Relaxed point defects in Er20Ru5RhPt54 (I4)

Each is one defect in a periodic cell, named by the atoms that it adds and removes. Nearby atoms may have rearranged, and its site needn't be the most stable one. Unless it was free, the lattice is the bulk crystal's, which may come from another functional.

One interstitial C atom (CEr20Pt54RhRu5), relaxed in r2SCAN with the lattice free:
81
Lattice="-6.4295 -6.4294 8.1205 -6.4295 6.4295 -8.1205 0 -25.7178 16.241" pbc="T T T"
Pt -5.791 1.924 -4.067
Er -6.429 -0.001 -2.03
Er -10.286 1.276 -2.047
Pt -3.825 1.286 -2.029
Pt -5.791 -4.498 -0.01
Pt -3.203 -3.18 -0.011
Pt -7.088 -1.925 -0.011
Ru -10.932 -0.65 0.003
Pt -4.468 -0.638 -0.008
Pt -6.429 -6.431 2.027
Pt -10.292 -5.147 2.015
Er -3.857 -5.143 2.015
Er -7.716 -3.86 2.015
Pt -1.287 -3.823 2.012
Er -11.579 -2.578 2.026
Pt -5.145 -2.567 2.015
Pt -5.789 -10.937 4.047
Pt -10.934 -7.071 4.047
Pt -1.923 -5.791 4.047
Pt -7.074 -8.355 4.062
Pt -4.505 -7.076 4.062
Pt -8.352 -5.785 4.062
Pt -5.783 -4.507 4.062
Pt -9.645 -3.217 4.052
Pt -3.214 -3.215 4.052
Er -6.429 -12.86 6.091
Er -10.288 -11.574 6.086
Pt -3.864 -11.572 6.088
Pt -7.716 -10.256 6.091
Er -1.286 -10.29 6.086
Pt -11.569 -8.995 6.088
Er -5.151 -9.003 6.074
Er -9 -7.708 6.074
Pt -2.603 -7.718 6.091
Rh -6.429 -6.431 6.062
Ru -5.78 -17.364 8.124
Pt -9.607 -16.086 8.11
Pt -7.066 -14.82 8.113
Pt -10.925 -13.498 8.11
Pt -4.504 -13.519 8.109
Pt -8.353 -12.201 8.109
Pt -1.932 -12.222 8.11
Pt -5.792 -10.9 8.113
Pt -3.25 -9.635 8.11
Ru -7.077 -8.356 8.124
C -6.429 -19.29 8.173
Pt -10.25 -18.002 10.132
Er -3.852 -18.011 10.147
Er -7.708 -16.713 10.147
Pt -1.283 -16.724 10.135
Pt -5.14 -15.468 10.132
Er -11.57 -15.431 10.135
Pt -8.994 -14.144 10.135
Er -2.57 -14.148 10.135
Er -6.429 -12.86 10.131
Ru -6.429 -19.29 10.178
Pt -7.075 -21.214 12.152
Pt -10.933 -19.927 12.174
Pt -4.504 -19.936 12.152
Pt -1.924 -18.652 12.174
Pt -8.353 -18.643 12.152
Pt -5.782 -17.365 12.152
Pt -9.642 -16.074 12.173
Pt -3.213 -16.076 12.173
Pt -7.066 -14.786 12.174
Pt -7.717 -23.155 14.208
Er -1.276 -23.147 14.194
Pt -11.571 -21.894 14.212
Er -5.142 -21.86 14.207
Er -8.999 -20.576 14.207
Pt -2.564 -20.578 14.208
Pt -6.429 -19.29 14.192
Pt -8.389 -25.082 16.233
Ru -1.925 -25.071 16.244
Pt -5.77 -23.795 16.23
Pt -9.654 -22.541 16.23
Pt -7.066 -21.223 16.231
Pt -9.036 -27.007 18.253
Er -2.575 -26.998 18.267
Er -6.429 -25.719 18.252
Pt -7.068 -27.643 20.288
